Relaxed structures: Fm-3m ZrN(100) on Pmc21 AlGaN2(110) [wurtzite (10-10)]

6 cells of ZrN(100) on 2 of AlGaN2(110), with [011] along [1-10]; the film is strained by +4.7% and −3.1% in the plane and −0.1% along its normal. The learned potential PET-MAD placed the film on the substrate, for up to three pairs of terminations. DFT then relaxed up to 6 Å on each side of the interface, with the rest of the substrate held and the rest of the film rigid, and the same atoms of each slab alone.

The interface (28 Al, 28 Ga, 92 N and 36 Zr atoms), relaxed in r2SCAN+rVV10:
184
Lattice="0 6.2776 0 -10.1755 0 0 0 0 44.8" pbc="T T F"
N -9.511 0.733 6.841
N -4.424 0.733 6.841
N -9.578 3.94 6.839
N -4.49 3.94 6.839
Al -7.765 0.768 7.063
Al -2.677 0.768 7.063
Ga -7.784 3.917 7.063
Ga -2.696 3.917 7.063
Ga -10.147 2.321 7.615
Ga -5.059 2.321 7.615
Al -10.155 5.492 7.622
Al -5.067 5.492 7.622
N -7.013 2.312 7.715
N -1.926 2.312 7.715
N -6.957 5.51 7.654
N -1.869 5.51 7.654
N -9.52 2.307 9.536
N -4.433 2.307 9.536
N -9.598 5.511 9.495
N -4.51 5.511 9.495
Al -7.641 2.336 9.556
Al -2.553 2.336 9.556
Ga -7.652 5.49 9.556
Ga -2.564 5.49 9.556
Al -10.162 0.778 10.407
N -6.972 0.804 10.397
Al -5.074 0.778 10.407
N -1.885 0.804 10.397
Ga -10.159 3.901 10.409
N -7.039 3.882 10.433
Ga -5.071 3.901 10.409
N -1.951 3.882 10.433
N -9.595 0.807 12.212
Ga -7.634 0.782 12.226
N -4.507 0.807 12.212
Ga -2.546 0.782 12.226
Al -7.632 3.909 12.233
Al -2.544 3.909 12.233
N -9.52 3.876 12.252
N -4.433 3.876 12.252
Al -5.088 2.348 13.135
Al 0 2.348 13.135
N -6.976 2.38 13.117
N -1.889 2.38 13.117
Ga -5.09 5.475 13.142
Ga -0.002 5.475 13.142
N -7.051 5.449 13.157
N -1.963 5.449 13.157
N -9.595 2.379 14.932
Ga -7.634 2.354 14.946
N -4.507 2.379 14.932
Ga -2.546 2.354 14.946
N -9.52 5.448 14.972
N -4.433 5.448 14.972
Al -7.632 5.481 14.953
Al -2.544 5.481 14.953
N -6.976 3.952 15.836
N -1.889 3.952 15.836
N -7.051 0.744 15.877
N -1.963 0.744 15.877
Ga -5.09 0.769 15.862
Ga -0.002 0.769 15.862
Al -5.088 3.92 15.855
Al 0 3.92 15.855
N -9.52 0.743 17.692
N -4.433 0.743 17.692
Al -7.632 0.775 17.673
Al -2.544 0.775 17.673
Ga -7.634 3.926 17.666
Ga -2.546 3.926 17.666
N -9.595 3.951 17.651
N -4.507 3.951 17.651
N -7.051 2.316 18.596
Ga -5.09 2.341 18.582
N -1.963 2.316 18.596
Ga -0.002 2.341 18.582
N -6.976 5.524 18.556
Al -5.088 5.492 18.575
N -1.889 5.524 18.556
Al 0 5.492 18.575
N -9.521 2.317 20.389
Al -7.634 2.347 20.423
N -4.434 2.32 20.397
Al -2.536 2.35 20.4
N -9.581 5.513 20.356
Ga -7.626 5.5 20.42
N -4.502 5.519 20.358
Ga -2.536 5.497 20.394
Al -5.111 0.783 21.244
Al -10.156 0.775 21.256
N -6.992 0.821 21.333
N -1.875 0.818 21.281
Ga -10.158 3.919 21.278
Ga -5.123 3.917 21.25
N -1.946 3.892 21.327
N -7.066 3.888 21.377
N -9.588 0.816 23.044
N -4.473 0.815 23.007
Ga -2.54 0.786 23.126
N -9.527 3.874 23.12
N -4.417 3.885 23.057
Al -2.552 3.934 23.137
Ga -7.618 0.796 23.262
Al -7.61 3.921 23.268
Al -5.075 2.348 23.79
Al -0.172 2.342 23.761
Ga -5.02 5.489 23.89
N -6.865 2.396 24.131
N -2.004 2.396 24.066
N -6.922 5.471 24.117
N -2.12 5.47 24.093
Ga -0.076 5.488 24.093
Zr -2.827 5.536 26.27
N -4.579 0.871 26.379
Zr -6.4 2.404 26.436
Zr -2.784 2.399 26.357
N -4.576 3.949 26.404
Zr -6.374 5.544 26.392
N -8.009 0.849 26.605
N -1.204 0.848 26.616
N -8.013 3.973 26.616
N -1.202 3.962 26.624
Zr -9.652 2.427 26.704
Zr -9.619 5.567 26.677
Zr -4.593 0.833 28.699
N -6.269 2.41 28.728
N -2.921 2.408 28.707
Zr -4.594 3.982 28.697
N -6.263 5.547 28.717
N -2.933 5.546 28.695
Zr -1.262 0.828 28.817
N -9.694 2.408 28.791
Zr -1.265 3.994 28.818
N -9.706 5.548 28.839
Zr -7.933 0.83 28.853
Zr -7.932 3.993 28.854
N -7.995 0.839 31.077
N -4.603 0.839 31.077
N -1.211 0.839 31.077
Zr -9.691 2.408 31.077
Zr -6.299 2.408 31.077
Zr -2.907 2.408 31.077
N -7.995 3.977 31.077
N -4.603 3.977 31.077
N -1.211 3.977 31.077
Zr -9.691 5.547 31.077
Zr -6.299 5.547 31.077
Zr -2.907 5.547 31.077
Zr -7.995 0.839 33.364
Zr -4.603 0.839 33.364
Zr -1.211 0.839 33.364
N -9.691 2.408 33.364
N -6.299 2.408 33.364
N -2.907 2.408 33.364
Zr -7.995 3.977 33.364
Zr -4.603 3.977 33.364
Zr -1.211 3.977 33.364
N -9.691 5.547 33.364
N -6.299 5.547 33.364
N -2.907 5.547 33.364
Zr -9.691 2.407 35.632
Zr -6.3 2.407 35.632
Zr -2.908 2.407 35.632
Zr -9.691 5.546 35.632
Zr -6.3 5.546 35.632
Zr -2.908 5.546 35.632
N -7.993 0.838 35.666
N -4.601 0.838 35.666
N -1.209 0.838 35.666
N -7.993 3.977 35.666
N -4.601 3.977 35.666
N -1.209 3.977 35.666
Zr -7.994 0.838 37.811
Zr -4.603 0.838 37.811
Zr -1.211 0.838 37.811
Zr -7.994 3.977 37.811
Zr -4.603 3.977 37.811
Zr -1.211 3.977 37.811
N -9.686 2.409 37.992
N -6.295 2.409 37.992
N -2.903 2.409 37.992
N -9.686 5.548 37.992
N -6.295 5.548 37.992
N -2.903 5.548 37.992

The strained slab of Fm-3m ZrN(100) alone (36 N and 36 Zr atoms), relaxed in r2SCAN+rVV10:
72
Lattice="0 6.2776 0 -10.1755 0 0 0 0 25.6" pbc="T T F"
N -8.031 0.817 7.059
N -4.64 0.817 7.059
N -1.248 0.818 7.059
N -8.031 3.957 7.059
N -4.64 3.957 7.059
N -1.248 3.956 7.059
Zr -9.729 2.387 7.216
Zr -6.337 2.387 7.216
Zr -2.945 2.387 7.217
Zr -9.728 5.526 7.216
Zr -6.337 5.526 7.216
Zr -2.945 5.526 7.216
Zr -8.033 0.818 9.397
Zr -4.641 0.818 9.398
Zr -1.249 0.818 9.397
N -9.728 2.387 9.358
N -6.337 2.387 9.358
N -2.945 2.387 9.358
Zr -8.033 3.957 9.398
Zr -4.641 3.957 9.398
Zr -1.249 3.957 9.397
N -9.728 5.526 9.358
N -6.337 5.526 9.358
N -2.945 5.526 9.358
N -8.032 0.818 11.657
N -4.641 0.818 11.657
N -1.249 0.818 11.657
Zr -9.728 2.387 11.657
Zr -6.336 2.387 11.657
Zr -2.945 2.387 11.657
N -8.032 3.957 11.657
N -4.641 3.957 11.657
N -1.249 3.957 11.657
Zr -9.728 5.526 11.657
Zr -6.336 5.526 11.657
Zr -2.945 5.526 11.657
Zr -8.032 0.818 13.944
Zr -4.641 0.818 13.944
Zr -1.249 0.818 13.944
N -9.728 2.387 13.944
N -6.336 2.387 13.944
N -2.945 2.387 13.944
Zr -8.032 3.957 13.944
Zr -4.641 3.957 13.944
Zr -1.249 3.957 13.944
N -9.728 5.526 13.944
N -6.336 5.526 13.944
N -2.945 5.526 13.944
N -8.03 0.817 16.246
N -4.639 0.817 16.246
N -1.247 0.817 16.246
Zr -9.729 2.386 16.212
Zr -6.337 2.386 16.212
Zr -2.945 2.386 16.212
N -8.03 3.956 16.246
N -4.639 3.956 16.246
N -1.247 3.956 16.246
Zr -9.729 5.525 16.212
Zr -6.337 5.525 16.212
Zr -2.945 5.525 16.212
Zr -8.032 0.818 18.391
Zr -4.64 0.818 18.391
Zr -1.248 0.818 18.391
Zr -8.032 3.956 18.391
Zr -4.64 3.956 18.391
Zr -1.248 3.956 18.391
N -9.724 2.388 18.572
N -6.332 2.388 18.572
N -2.94 2.388 18.572
N -9.724 5.527 18.572
N -6.332 5.527 18.572
N -2.94 5.527 18.572
